Relaxed structures from a DFT study of the reaction Si-O + HCl → Si-Cl + H-O of one molecule with one Si-O bond in amorphous SiO2 with one OH group to six Si (modelled as Si36O75H6)

They can include metastable forms, forms that only their symmetry keeps from distorting, and reference structures, such as a clean host or a free molecule. Many lattices were held, and may come from another functional. Learned potentials proposed many of the starting structures, and made any amorphous part.

A cell of the film with the gas or its products, at a minimum along the reaction's path (1 Cl, 7 H, 75 O and 36 Si atoms), relaxed in r2SCAN+rVV10:
119
Lattice="12.1212 -0.1404 -0.359 -0.1419 11.7578 -0.3131 -0.3611 -0.3112 11.8695" pbc="T T T"
O 9.25 9.693 -0.224
O 7.932 0.892 -0.148
O 0.377 0.124 0.058
Si 7.551 4.443 0.09
Si 1.906 0.628 0.2
O 10.441 1.55 0.187
O 7.931 5.971 0.44
O 8.622 3.36 0.612
Si 8.942 1.78 0.748
O 1.779 2.151 0.715
Si 2.174 3.709 0.711
O 6.118 4.085 0.705
O 2.501 11.385 0.935
O 3.501 7.374 1.133
O 3.651 3.775 1.311
Si 9.698 9.346 1.288
O 11.312 9.342 1.354
O 1.197 4.65 1.591
O 9.271 7.848 1.703
Si 7.979 6.889 1.784
Si 5.078 4.149 1.908
O 6.713 7.918 1.902
O 0.336 7.111 2.223
O 8.881 1.304 2.282
O 9.055 10.439 2.278
O 4.999 5.634 2.516
Si 2.071 10.958 2.451
Si 3.899 6.819 2.602
O 1.599 9.411 2.602
Si 0.168 8.65 2.693
Si 1.086 5.778 2.751
O 5.73 10.238 2.906
O 5.571 3.078 2.989
O 8.071 5.829 3.002
O 0.983 0.171 3.142
Si 6.055 8.677 3.176
Si 9.254 0.123 3.338
O 2.557 6.23 3.284
O 4.622 7.963 3.486
O 3.298 11.158 3.454
O 11.634 8.543 3.817
O 10.755 0.323 3.909
H 7.895 6.058 3.922
Si 4.818 11.098 3.95
O 0.245 5.159 3.978
O 0.314 2.526 4.073
O 3.35 2.359 4.156
O 5.586 0.84 4.266
Si 0.167 0.933 4.29
Si 4.968 2.343 4.278
O 7.095 8.602 4.411
H 7.378 0.552 4.492
O 8.257 0.149 4.599
Si 0.131 3.879 4.937
H 2.844 2.281 4.976
O 10.784 3.67 5.269
Si 11.117 8.685 5.333
O 9.521 9.016 5.416
O 4.82 10.471 5.436
O 5.487 3.09 5.6
O 0.832 0.562 5.726
Si 7.983 8.616 5.747
H 5.645 10.346 5.929
O 1.283 3.984 6.076
O 11.417 7.312 6.133
O 7.917 7.084 6.276
O -0.147 9.991 6.396
Si 0.378 11.463 6.749
Si 10.341 3.999 6.787
O 8.889 4.7 6.84
O 7.281 9.608 6.855
Si 4.861 3.598 6.99
O 3.368 2.926 7.144
O 4.744 5.206 7.067
O 11.471 5.011 7.387
Si 1.902 3.549 7.503
H 5.471 5.687 7.502
Si 8.438 6.134 7.476
O 11.464 0.281 7.561
Si 11.29 6.604 7.585
O 1.732 11.46 7.639
O 10.366 2.668 7.696
O 5.854 3.043 8.143
O 9.767 6.813 8.124
Si 11.57 1.741 8.241
O 0.899 2.492 8.217
O 7.194 5.974 8.489
Si 7.169 9.757 8.483
O 2.173 4.724 8.58
O 0.253 7.304 8.982
O 3.543 10.183 9.003
O 7.016 11.319 8.951
O 5.855 8.988 9.07
O 8.512 9.08 9.082
Si 2.096 10.873 9.097
H 7.233 5.319 9.215
O 0.939 9.803 9.438
Si 5.635 3.085 9.735
O 11.397 1.587 9.846
O 9.882 11.081 9.872
O 4.222 3.8 10.043
Si 2.847 4.661 10.048
Si 4.673 9.609 10.009
Si 0.346 8.467 10.103
O 10.95 8.635 10.214
Si 9.596 9.517 10.199
O 5.657 1.57 10.28
O 6.9 3.951 10.351
O 3.167 6.157 10.535
O 2.254 0.23 10.605
Si 6.473 0.215 10.607
H 10.875 3.572 10.564
Cl 10.452 4.785 10.673
Si 10.896 0.461 10.912
O 5.312 10.842 10.86
O 3.997 8.559 11.02
O 1.803 3.945 11.059
O 1.374 7.983 11.264
Si 2.906 7.449 11.46

A cell of the film after the reaction (1 Cl, 7 H, 75 O and 36 Si atoms), relaxed in r2SCAN+rVV10:
119
Lattice="12.1212 -0.1404 -0.359 -0.1419 11.7578 -0.3131 -0.3611 -0.3112 11.8695" pbc="T T T"
O 9.477 10.025 -0.098
O 0.282 0.446 0.105
Si 1.877 0.656 0.235
O 7.544 0.967 0.174
O 6.459 4.622 0.465
Si 2.415 3.687 0.576
Si 8.897 1.664 0.708
Si 8.066 4.676 0.673
O 2.098 2.134 0.844
O 8.686 3.237 0.918
O 3.975 3.946 0.873
O 2.324 11.236 0.88
O 3.528 7.319 1.197
Si 9.836 9.406 1.348
O 1.498 4.729 1.42
O 9.365 7.874 1.505
O 11.445 9.372 1.468
Si 5.336 4.351 1.603
O 8.288 5.525 2.025
O 9.317 1.057 2.13
O 0.469 7.127 2.237
O 6.988 7.841 2.434
O 5.083 5.654 2.51
Si 8.4 7.053 2.497
O 9.149 10.288 2.509
Si 2.035 10.975 2.46
O 5.853 3.191 2.604
Si 1.211 5.745 2.652
Si 3.955 6.792 2.673
Si 0.24 8.623 2.818
O 1.641 9.442 2.838
O 5.718 10.177 2.915
O 0.981 0.26 3.105
O 3.331 11.307 3.33
Si 9.393 0.053 3.39
O 2.621 6.165 3.355
Si 6.07 8.692 3.449
O 3.494 2.573 3.533
O 4.638 7.927 3.602
O 0.215 4.989 3.667
O 5.672 0.937 3.781
Si 5.09 2.454 3.822
Si 4.86 11.248 3.786
O 11.614 8.424 3.902
O 9 6.955 4.005
O 10.833 0.229 4.109
H 7.401 0.674 4.215
H 2.89 2.479 4.283
H 9.21 6.06 4.304
Si 0.244 0.843 4.407
O 0.36 2.454 4.405
O 8.269 0.335 4.5
O 6.913 8.886 4.803
Si 0.07 3.969 4.89
O 10.681 3.942 5.141
O 5.434 3.057 5.273
Si 11.067 8.599 5.414
O 4.86 10.928 5.37
O 9.532 9.136 5.565
O 1.041 0.228 5.672
H 5.691 10.794 5.846
O 1.148 4.38 6.02
Si 8.001 8.764 5.969
O 11.218 7.186 6.204
O 7.87 7.259 6.548
O -0.066 9.779 6.517
O 3.182 2.954 6.691
Si 4.762 3.381 6.705
Si 10.235 4.017 6.703
Si 0.431 11.29 6.738
O 8.788 4.758 6.812
O 4.851 4.967 7.005
O 7.454 9.785 7.128
O 11.447 0.234 7.289
Si 1.828 3.634 7.285
O 10.255 2.565 7.389
O 11.341 4.914 7.502
H 5.619 5.331 7.474
Si 8.388 6.148 7.567
Si 11.206 6.515 7.68
O 1.686 11.356 7.749
O 5.506 2.489 7.833
O 0.795 2.524 7.863
Si 11.513 1.703 7.951
O 9.713 6.705 8.321
O 2.217 4.659 8.471
O 7.135 5.771 8.553
Si 7.231 9.74 8.727
O 0.217 7.236 9.007
H 6.811 6.471 9.142
O 3.508 10.073 9.092
O 5.874 8.922 9.156
Si 2.066 10.784 9.201
O 7.102 11.246 9.321
Si 5.522 2.698 9.444
O 8.482 8.929 9.377
O 11.405 1.532 9.549
H 7.257 4.094 9.475
O 0.928 9.711 9.61
O 10.142 10.894 9.623
O 4.288 3.679 9.814
O 6.975 3.259 9.886
Si 2.897 4.491 9.929
Si 4.637 9.475 10.079
O 5.365 1.286 10.213
Si 0.351 8.333 10.194
Si 9.711 9.479 10.279
O 10.972 8.469 10.381
O 2.216 0.193 10.643
Si 10.854 0.479 10.643
O 3.176 5.932 10.602
Si 6.302 0.12 10.817
O 1.846 3.685 10.868
O 4.008 8.33 10.999
O 5.213 10.665 11.021
Cl 8.755 5.355 11.113
O 1.387 7.766 11.298
O 9.71 1.187 11.501
Si 2.918 7.25 11.495

A cell of the film with the gas or its products, at a minimum along the reaction's path (1 Cl, 7 H, 75 O and 36 Si atoms), relaxed in r2SCAN+rVV10:
119
Lattice="12.1212 -0.1404 -0.359 -0.1419 11.7578 -0.3131 -0.3611 -0.3112 11.8695" pbc="T T T"
O 7.936 0.891 -0.176
H 10.588 6.226 -0.185
O 9.262 9.699 -0.212
O 0.393 0.093 0.076
Si 7.557 4.408 0.092
Si 1.921 0.606 0.203
O 10.455 1.508 0.196
O 7.933 5.935 0.461
O 8.643 3.339 0.611
Si 8.955 1.754 0.735
O 1.795 2.132 0.706
Si 2.174 3.693 0.705
O 6.125 4.035 0.698
O 2.524 11.372 0.943
O 3.508 7.361 1.134
O 3.65 3.767 1.312
Si 9.709 9.327 1.292
O 11.323 9.317 1.362
O 1.201 4.627 1.598
O 9.293 7.806 1.656
Si 7.982 6.872 1.792
Si 5.082 4.125 1.899
O 6.734 7.917 1.901
O 0.353 7.092 2.221
O 8.869 1.259 2.265
O 9.058 10.393 2.305
O 5.024 5.62 2.49
Si 2.083 10.948 2.456
Si 3.917 6.798 2.596
O 1.611 9.399 2.607
Si 0.186 8.632 2.699
Si 1.102 5.755 2.755
O 5.731 10.224 2.908
O 5.569 3.059 2.986
O 8.088 5.837 3.028
O 0.994 0.164 3.135
Si 6.065 8.666 3.178
Si 9.256 0.097 3.335
O 2.576 6.205 3.282
O 4.64 7.938 3.486
O 3.303 11.142 3.47
O 11.649 8.513 3.821
O 10.761 0.308 3.891
H 7.891 6.071 3.943
O 0.252 5.147 3.982
Si 4.826 11.084 3.958
O 0.315 2.514 4.087
O 3.351 2.343 4.16
O 5.59 0.828 4.276
Si 0.173 0.919 4.286
Si 4.969 2.329 4.278
O 7.109 8.595 4.408
H 7.39 0.547 4.497
O 8.266 0.135 4.601
Si 0.136 3.87 4.947
H 2.85 2.249 4.981
O 10.792 3.665 5.286
Si 11.134 8.656 5.338
O 9.536 8.979 5.42
O 4.837 10.451 5.442
O 5.492 3.087 5.591
O 0.84 0.532 5.717
Si 7.996 8.584 5.745
H 5.664 10.33 5.932
O 1.288 3.987 6.084
O 11.441 7.281 6.133
O 7.919 7.041 6.244
O -0.138 9.967 6.4
Si 0.382 11.444 6.746
Si 10.346 3.973 6.809
O 8.888 4.666 6.863
O 7.298 9.565 6.862
Si 4.863 3.607 6.974
O 4.728 5.216 7.027
O 3.378 2.921 7.141
O 11.464 4.989 7.427
O 11.47 0.271 7.545
Si 1.91 3.54 7.505
H 5.444 5.711 7.46
Si 8.436 6.113 7.465
Si 11.292 6.586 7.59
O 1.736 11.439 7.638
O 10.375 2.645 7.718
O 5.867 3.079 8.129
O 9.762 6.808 8.102
O 0.912 2.476 8.211
Si 11.587 1.72 8.253
O 7.19 5.977 8.479
Si 7.178 9.73 8.487
O 2.183 4.716 8.582
O 7.025 11.298 8.933
O 0.249 7.29 8.991
O 3.539 10.148 8.997
O 5.861 8.969 9.077
O 8.518 9.061 9.1
Si 2.097 10.85 9.096
H 7.224 5.327 9.209
O 0.932 9.788 9.438
Si 5.648 3.088 9.721
O 11.449 1.538 9.848
O 9.905 11.063 9.869
O 4.236 3.8 10.044
Si 2.858 4.657 10.05
Si 4.676 9.597 10.008
Si 0.348 8.452 10.111
O 5.668 1.562 10.236
O 10.954 8.611 10.237
Si 9.607 9.509 10.207
O 6.916 3.94 10.351
O 3.18 6.156 10.53
O 2.268 0.2 10.608
Si 6.479 0.209 10.581
Cl 10.564 4.999 10.848
O 5.312 10.845 10.841
Si 10.923 0.442 10.916
O 4.009 8.556 11.035
O 1.815 3.945 11.061
O 1.383 7.973 11.268
Si 2.916 7.442 11.463

A cell of the film with the gas or its products, at a minimum along the reaction's path (1 Cl, 7 H, 75 O and 36 Si atoms), relaxed in r2SCAN+rVV10:
119
Lattice="12.1212 -0.1404 -0.359 -0.1419 11.7578 -0.3131 -0.3611 -0.3112 11.8695" pbc="T T T"
Si 7.841 4.219 -0.182
O 6.855 7.364 -0.073
O 9.798 10.379 -0.066
O 7.801 0.678 -0.004
O 0.425 0.337 0.112
Si 2.02 0.534 0.261
Si 9.015 1.545 0.608
O 6.501 4.628 0.59
O 8.521 3.071 0.68
Si 2.512 3.577 0.703
O 2.281 1.996 0.901
O 4.05 3.928 1.02
O 2.398 11.133 0.962
O 9.051 8.222 1.133
O 3.592 7.361 1.263
Si 9.91 9.55 1.322
Si 7.588 7.6 1.358
O 11.451 9.139 1.489
O 1.549 4.547 1.568
Si 5.41 4.361 1.732
O 9.377 1.118 2.1
O 6.589 8.639 2.092
O 0.584 6.995 2.238
O 7.905 6.335 2.331
Si 1.986 10.921 2.52
O 5.202 5.738 2.562
O 9.378 10.409 2.574
Si 1.31 5.638 2.739
Si 4.011 6.831 2.733
O 5.896 3.248 2.8
Si 0.307 8.473 2.83
H 7.177 6.01 2.876
O 1.67 9.367 2.875
O 0.836 0.122 3.089
Si 9.459 0.187 3.416
O 2.725 6.109 3.398
Si 5.968 8.896 3.548
O 3.161 11.448 3.47
O 5.57 10.436 3.648
O 3.499 2.915 3.705
O 4.624 7.98 3.689
O 0.334 4.95 3.814
O 11.73 8.228 3.926
Si 5.062 2.697 4.079
O 10.829 0.524 4.207
H 7.355 0.604 4.205
H 2.758 2.586 4.233
O 5.454 1.142 4.281
Si 4.547 11.5 4.264
Si 0.299 0.825 4.439
O 8.272 0.427 4.463
O 0.709 2.399 4.453
O 7.067 8.606 4.676
Si 0.278 3.879 4.996
O 10.902 3.679 5.253
O 5.504 3.468 5.425
Si 11.191 8.388 5.431
O 9.604 8.738 5.479
O 1.045 0.07 5.658
O 4.209 11.287 5.826
Si 8.067 8.437 5.906
O 1.353 4.339 6.112
O 11.461 7.005 6.225
O 7.887 6.897 6.363
O -0.07 9.666 6.543
H 4.87 11.418 6.513
Si 0.469 11.164 6.75
Si 10.367 3.84 6.774
O 8.908 4.523 6.844
O 3.396 2.976 6.949
Si 4.893 3.63 6.91
O 7.607 9.397 7.136
O 11.528 0.138 7.328
O 4.804 5.185 7.322
Si 1.962 3.589 7.407
O 10.363 2.425 7.529
Si 8.448 5.933 7.513
O 11.43 4.779 7.588
H 5.588 5.608 7.72
Si 11.288 6.383 7.71
O 0.93 2.415 7.837
O 1.723 11.246 7.76
Si 11.671 1.597 7.992
O 5.81 2.774 7.964
O 9.75 6.642 8.197
O 2.224 4.601 8.635
O 7.233 5.719 8.565
Si 7.302 9.541 8.71
O 3.638 10.018 8.979
O 0.227 7.116 9.106
O 7.083 11.116 9.085
H 7.278 4.937 9.151
O 5.938 8.761 9.164
Si 2.173 10.664 9.187
O 10.27 10.926 9.537
O 11.688 1.475 9.595
Si 5.642 2.771 9.572
O 8.543 8.935 9.567
O 1.08 9.561 9.617
O 4.325 3.604 9.958
Si 4.7 9.383 10.029
Si 2.94 4.444 10.071
O 5.589 1.28 10.182
O 6.989 3.49 10.183
Si 0.403 8.249 10.247
Si 9.834 9.569 10.308
O 11.04 8.496 10.404
Si 11.035 0.444 10.646
O 2.367 0.036 10.676
Si 6.431 -0.01 10.679
O 3.238 5.879 10.732
O 5.29 10.606 10.927
O 1.916 3.613 11.01
H 7.022 6.989 10.991
O 3.922 8.361 10.97
Cl 8.956 5.256 11.335
O 1.385 7.667 11.391
O 9.923 1.219 11.496
Si 2.947 7.231 11.56

A cell of the film after the reaction (1 Cl, 7 H, 75 O and 36 Si atoms), relaxed in r2SCAN+rVV10:
119
Lattice="12.1212 -0.1404 -0.359 -0.1419 11.7578 -0.3131 -0.3611 -0.3112 11.8695" pbc="T T T"
Si 7.837 4.214 -0.189
O 6.892 7.361 -0.083
O 9.786 10.366 -0.063
O 7.791 0.664 0.01
O 0.422 0.34 0.123
Si 2.018 0.538 0.271
Si 9.006 1.539 0.613
O 6.495 4.633 0.574
O 8.504 3.062 0.679
Si 2.508 3.581 0.705
O 2.278 2.001 0.908
O 4.047 3.933 1.019
O 2.404 11.142 0.976
O 9.078 8.201 1.158
O 3.583 7.367 1.263
Si 9.915 9.546 1.329
Si 7.612 7.575 1.358
O 11.463 9.16 1.495
O 1.546 4.555 1.567
Si 5.409 4.372 1.724
O 9.376 1.119 2.105
O 6.605 8.601 2.093
O 0.582 7.003 2.244
O 7.924 6.298 2.317
Si 1.993 10.927 2.533
O 5.202 5.749 2.55
O 9.372 10.407 2.575
Si 1.308 5.644 2.741
Si 4.008 6.838 2.73
O 5.901 3.266 2.796
Si 0.311 8.483 2.835
H 7.203 5.987 2.878
O 1.678 9.371 2.884
O 0.84 0.126 3.099
Si 9.456 0.184 3.419
O 2.725 6.111 3.398
Si 5.97 8.893 3.534
O 3.161 11.449 3.495
O 5.574 10.436 3.584
O 3.503 2.912 3.697
O 4.621 7.986 3.685
O 0.334 4.953 3.815
O 11.73 8.241 3.929
Si 5.067 2.698 4.067
O 10.826 0.519 4.21
H 7.355 0.624 4.194
O 5.471 1.143 4.242
H 2.766 2.591 4.237
Si 4.575 11.498 4.241
Si 0.295 0.826 4.447
O 8.265 0.424 4.462
O 0.701 2.402 4.457
O 7.053 8.625 4.682
Si 0.272 3.882 4.997
O 10.896 3.683 5.254
O 5.502 3.45 5.425
Si 11.182 8.397 5.432
O 9.595 8.746 5.471
O 1.038 0.074 5.668
O 4.297 11.28 5.816
Si 8.06 8.448 5.906
O 1.347 4.341 6.115
O 11.447 7.01 6.222
O 7.881 6.908 6.363
H 4.987 11.431 6.471
O -0.084 9.672 6.553
Si 10.361 3.846 6.775
O 8.903 4.532 6.84
Si 0.458 11.169 6.759
O 3.386 2.971 6.946
Si 4.887 3.617 6.908
O 7.606 9.41 7.136
O 11.516 0.146 7.334
O 4.803 5.174 7.317
Si 1.956 3.589 7.409
O 10.356 2.434 7.534
Si 8.442 5.941 7.511
O 11.424 4.786 7.588
H 5.584 5.596 7.721
Si 11.28 6.39 7.708
O 0.921 2.42 7.844
O 1.713 11.251 7.769
Si 11.662 1.603 8
O 5.8 2.759 7.963
O 9.743 6.647 8.198
O 2.222 4.601 8.636
O 7.228 5.721 8.563
Si 7.298 9.545 8.711
O 3.624 10.014 8.983
H 7.272 4.936 9.146
O 0.223 7.123 9.1
O 7.082 11.118 9.092
O 5.933 8.764 9.158
Si 2.164 10.667 9.194
O 10.273 10.919 9.546
O 11.678 1.475 9.603
Si 5.637 2.765 9.572
O 8.539 8.932 9.565
O 1.066 9.568 9.626
O 4.32 3.599 9.956
Si 4.693 9.38 10.026
Si 2.936 4.44 10.072
O 5.587 1.279 10.193
O 6.986 3.488 10.173
Si 0.396 8.249 10.248
Si 9.829 9.561 10.312
O 11.032 8.486 10.41
O 2.362 0.037 10.686
Si 6.426 -0.014 10.688
Si 11.031 0.44 10.653
O 3.237 5.873 10.736
O 5.282 10.601 10.927
O 1.911 3.61 11.011
H 7.064 6.982 10.985
O 3.925 8.351 10.967
Cl 8.967 5.233 11.325
O 1.382 7.664 11.386
O 9.911 1.211 11.499
Si 2.943 7.228 11.559

A cell of the film with the gas or its products, at a minimum along the reaction's path (1 Cl, 7 H, 75 O and 36 Si atoms), relaxed in r2SCAN+rVV10:
119
Lattice="11.6697 0.0801 -0.1627 0.0801 11.7104 -0.3259 -0.1618 -0.3244 12.2447" pbc="T T T"
O 9.552 11.65 -0.367
O 7.955 6.879 -0.187
O 1.982 2.794 -0.094
Si 1.96 4.388 0.11
O 1.438 8.551 0.187
Si 1.68 1.254 0.263
O 0.112 1.018 0.396
Si 5.342 2.531 0.448
O 9.574 2.501 0.587
O 6.936 2.639 0.618
O 4.862 0.998 0.742
Si 10.29 1.051 0.818
Si 8.241 7.043 1.386
O 4.597 3.499 1.495
O 2.396 0.808 1.651
O 2.22 4.734 1.663
O 9.647 6.278 1.725
Si 1.215 8.585 1.791
O 4.26 10.582 1.836
Si 3.943 0.442 1.979
O 8.437 8.558 1.972
O 0.28 9.859 2.127
O 6.98 6.371 2.175
O 0.486 7.179 2.17
O 10.308 0.751 2.4
Si 3.637 4.45 2.392
O 4.389 5.843 2.589
O 2.619 8.671 2.601
O 5.241 8.305 2.703
Si 10.848 6.698 2.754
Si 4.049 9.368 2.887
H 0.402 10.406 2.916
Si 5.636 6.767 2.986
O 4.349 1.201 3.325
Si 8.964 8.793 3.505
O 11.233 5.397 3.61
O 10.284 7.874 3.726
O 3.316 3.664 3.754
Si 10.707 1.248 3.876
O 11.064 2.822 3.871
O 9.258 10.319 3.893
Si 3.831 2.277 4.398
O 4.127 9.94 4.408
O 0.38 0.342 4.504
O 7.84 8.274 4.527
Si 10.715 4.227 4.573
O 5.893 6.541 4.574
O 9.512 1.011 4.94
O 9.118 4.326 4.909
Si 8.672 11.416 4.946
O 7.041 -0.035 4.955
O 2.607 1.66 5.231
O 5.134 2.581 5.273
Si 6.982 7.328 5.482
H 6.328 0.008 5.607
Si 1.451 0.646 5.697
O 2.198 10.955 5.842
Si 3.731 10.408 5.898
O 11.483 4.364 5.999
O 7.891 6.247 6.248
Si 8.32 4.699 6.278
O 7.065 3.747 6.547
O 6.286 8.286 6.549
O 8.892 10.972 6.497
Si 5.519 3.322 6.637
O 4.61 -0.059 6.711
O 4.545 4.61 6.795
O 0.686 1.383 6.896
O 3.915 9.217 6.978
O 9.342 4.55 7.538
Si 10.965 4.56 7.519
Si 5.134 8.375 7.662
O 11.15 10.298 7.665
O 5.318 2.244 7.827
Si 9.833 11.238 7.782
O 2.364 5.704 7.942
O 1.079 8.091 7.891
Si 3.963 5.466 8.035
Si 4.791 0.756 8.134
O 10.179 1.095 8.114
O 4.634 6.917 8.101
O 11.463 5.937 8.159
Si -0.025 1.68 8.306
O 11.513 3.345 8.429
Si 1.197 6.623 8.575
Si 0.642 9.457 8.656
O 1.945 10.402 8.765
O 3.386 0.813 8.936
O 5.788 9.086 8.941
O 5.892 -0.019 9.014
H 8.205 5.59 9.048
O 9.116 10.94 9.187
O 4.311 4.542 9.302
O 0.851 1.088 9.506
O 7.382 5.754 9.53
Si 2.15 0.139 9.73
Si 5.856 10.463 9.762
O 1.38 6.839 10.173
O 0.121 9.107 10.157
O 4.484 10.539 10.589
O 8.051 1.377 10.752
O 7.12 10.604 10.757
Si 8.378 -0.225 10.881
Si 4.46 4.24 10.857
H 0.004 4.385 11.067
Si 7.281 5.359 11.091
Si 0.447 7.823 11.106
O 4.735 2.66 11.188
O 2.21 0.063 11.34
O 10.693 7.228 11.317
H 4.45 11.175 11.32
O 8.16 4.005 11.37
O 5.724 5.052 11.451
O 3.066 4.699 11.551
Cl 4.273 7.821 11.678
Si 8.1 2.499 11.936
O 0.367 4.675 11.915
H 10.743 6.423 11.855
H 3.708 6.71 11.987

A cell of the film with the gas or its products, at a minimum along the reaction's path (1 Cl, 7 H, 75 O and 36 Si atoms), relaxed in r2SCAN+rVV10:
119
Lattice="11.6697 0.0801 -0.1627 0.0801 11.7104 -0.3259 -0.1618 -0.3244 12.2447" pbc="T T T"
O 9.462 11.576 -0.413
H 11.171 6.517 -0.324
O 7.998 6.807 -0.142
O 1.675 8.471 0.109
O 0.163 0.575 0.3
Si 1.685 1.079 0.329
Si 1.515 4.236 0.324
H 10.919 4.222 0.385
O 11.664 4.843 0.421
O 9.782 2.385 0.512
O 1.674 2.655 0.572
Si 5.485 2.814 0.598
O 7.107 2.865 0.631
Si 10.352 0.86 0.746
O 4.948 1.286 0.822
O 2.465 4.941 1.421
Si 8.255 7.001 1.435
O 2.53 0.367 1.5
Si 1.386 8.612 1.709
O 4.876 3.704 1.785
O 9.694 6.31 1.783
O 0.379 9.857 1.946
O 4.673 10.686 1.89
Si 4.087 0.478 1.956
O 8.399 8.526 2.016
O 6.988 6.318 2.219
O 0.641 7.235 2.177
O 10.363 0.654 2.345
Si 3.67 4.587 2.414
O 2.784 8.86 2.494
Si 10.959 6.774 2.718
O 5.374 8.338 2.695
H 0.523 10.492 2.66
O 4.336 5.964 2.869
Si 4.242 9.465 2.865
Si 5.686 6.8 3.067
O 4.119 1.264 3.352
Si 9.017 8.816 3.504
O 11.318 5.475 3.6
O 10.406 7.993 3.649
O 10.956 2.875 3.67
O 3.084 3.718 3.654
Si 10.718 1.278 3.791
O 9.218 10.371 3.83
O 0.431 0.461 4.443
Si 3.671 2.403 4.388
O 4.251 9.977 4.412
Si 10.707 4.265 4.454
O 8.017 8.268 4.637
O 5.982 6.64 4.651
O 9.117 4.456 4.811
O 7.051 0.118 4.944
O 9.546 1.043 4.882
Si 8.674 11.472 4.896
O 5.001 2.769 5.208
O 2.532 1.821 5.372
H 6.346 0.036 5.601
Si 7.07 7.394 5.571
Si 1.435 0.69 5.708
O 2.252 11.001 5.757
O 11.491 4.248 5.875
Si 3.776 10.443 5.877
Si 8.322 4.714 6.21
O 7.08 3.724 6.433
O 7.885 6.254 6.36
O 8.878 10.984 6.437
Si 5.513 3.382 6.595
O 6.365 8.383 6.608
O 4.646 -0.04 6.754
O 0.563 1.216 6.944
O 4.652 4.716 6.894
O 3.929 9.245 6.961
O 9.376 4.502 7.434
Si 11.001 4.539 7.387
Si 5.176 8.473 7.688
O 5.298 2.287 7.777
O 2.412 5.888 7.757
O 11.032 10.349 7.816
Si 9.697 11.27 7.799
O 11.503 5.958 7.93
O 1.026 8.201 7.896
Si 4.648 0.857 8.135
O 10.01 1.141 8.131
Si 11.497 1.761 8.133
Si 3.975 5.593 8.059
O 4.72 7.012 8.182
O 11.516 3.352 8.327
Si 1.187 6.684 8.434
O 3.129 0.996 8.701
Si 0.569 9.514 8.735
O 1.847 10.506 8.837
H 8.884 5.581 8.87
O 5.789 9.247 8.947
O 8.862 10.961 9.139
O 5.496 0.142 9.297
O 4.078 4.726 9.416
Si 2.006 0.315 9.643
O 0.617 1.116 9.574
O 8.749 6.077 9.693
Si 5.635 10.519 9.919
O 1.394 6.764 10.061
O 0.13 9.036 10.227
O 6.479 4.918 10.396
H 1.748 5.104 10.693
O 8.041 1.422 10.778
Si 4.94 4.637 10.764
O 4.323 10.233 10.793
Si 8.235 -0.203 10.885
Si 7.945 5.402 10.899
O 6.937 10.731 10.851
O 1.837 4.208 11.065
Si 0.552 7.737 11.114
H 3.749 10.95 11.103
O 2.357 0.377 11.224
O 4.8 3.164 11.447
O 8.645 4.016 11.433
O 10.908 7.063 11.487
Si 8.281 2.532 11.944
Cl 4.371 6.181 11.96

A cell of the film after the reaction (1 Cl, 7 H, 75 O and 36 Si atoms), relaxed in r2SCAN+rVV10:
119
Lattice="11.6697 0.0801 -0.1627 0.0801 11.7104 -0.3259 -0.1618 -0.3244 12.2447" pbc="T T T"
O 9.459 11.575 -0.419
H 11.17 6.527 -0.318
O 8.003 6.813 -0.152
O 1.688 8.466 0.114
O 0.165 0.563 0.295
Si 1.687 1.068 0.325
Si 1.518 4.225 0.323
H 10.922 4.224 0.367
O 11.669 4.84 0.418
O 9.788 2.383 0.5
O 1.671 2.644 0.575
Si 5.491 2.819 0.604
O 7.113 2.868 0.637
Si 10.353 0.856 0.739
O 4.952 1.292 0.827
O 2.469 4.93 1.419
Si 8.257 7.007 1.425
O 2.536 0.354 1.492
Si 1.398 8.614 1.713
O 4.883 3.707 1.794
O 9.699 6.322 1.773
O 0.392 9.861 1.946
O 4.686 10.695 1.9
Si 4.089 0.482 1.958
O 8.394 8.532 2.009
O 6.99 6.32 2.206
O 0.65 7.239 2.186
O 10.365 0.656 2.339
Si 3.675 4.591 2.416
O 2.796 8.867 2.498
Si 10.959 6.785 2.716
O 5.387 8.345 2.702
H 0.537 10.498 2.657
O 4.335 5.977 2.854
Si 4.254 9.471 2.871
Si 5.691 6.802 3.059
O 4.104 1.273 3.351
Si 9.009 8.821 3.498
O 11.308 5.483 3.601
O 10.403 8.007 3.639
O 10.957 2.879 3.663
O 3.094 3.735 3.667
Si 10.72 1.28 3.784
O 9.197 10.378 3.823
O 0.433 0.465 4.438
Si 3.666 2.41 4.394
Si 10.704 4.267 4.449
O 4.263 9.982 4.418
O 5.988 6.626 4.641
O 8.015 8.263 4.632
O 9.113 4.449 4.809
O 9.55 1.046 4.878
Si 8.671 11.481 4.895
O 7.051 0.145 4.957
O 4.997 2.76 5.22
O 2.523 1.831 5.376
H 6.346 0.05 5.613
Si 7.069 7.386 5.564
Si 1.433 0.692 5.707
O 2.255 11.005 5.75
O 11.489 4.248 5.87
Si 3.779 10.447 5.88
Si 8.32 4.709 6.209
O 7.08 3.719 6.436
O 7.886 6.25 6.357
O 8.882 10.982 6.432
Si 5.513 3.378 6.603
O 6.358 8.372 6.601
O 4.645 -0.037 6.766
O 0.556 1.204 6.946
O 4.655 4.715 6.899
O 3.927 9.245 6.961
O 9.376 4.5 7.431
Si 11.001 4.537 7.382
Si 5.174 8.471 7.686
O 5.301 2.286 7.79
O 2.411 5.884 7.761
O 11.024 10.342 7.827
Si 9.692 11.266 7.8
O 11.502 5.956 7.928
O 1.028 8.199 7.903
Si 4.638 0.861 8.146
O 10.005 1.137 8.133
Si 11.491 1.757 8.133
Si 3.974 5.592 8.064
O 4.714 7.014 8.187
O 11.517 3.348 8.321
Si 1.185 6.68 8.438
O 3.113 1.012 8.694
Si 0.571 9.514 8.738
O 1.845 10.513 8.825
H 8.887 5.575 8.864
O 5.795 9.25 8.938
O 8.847 10.961 9.135
O 5.461 0.141 9.322
O 4.077 4.725 9.419
Si 2 0.321 9.639
O 0.608 1.117 9.579
O 8.754 6.073 9.686
Si 5.624 10.508 9.928
O 1.389 6.755 10.066
O 0.146 9.04 10.236
O 6.48 4.924 10.392
H 1.752 5.086 10.691
O 8.03 1.422 10.778
Si 4.943 4.642 10.767
O 4.322 10.192 10.808
Si 8.226 -0.203 10.883
Si 7.948 5.404 10.893
O 6.929 10.729 10.855
O 1.843 4.19 11.063
Si 0.56 7.737 11.121
H 3.727 10.897 11.106
O 2.358 0.366 11.218
O 8.644 4.017 11.431
O 4.807 3.17 11.455
O 10.91 7.076 11.498
Si 8.282 2.532 11.942
Cl 4.371 6.19 11.956
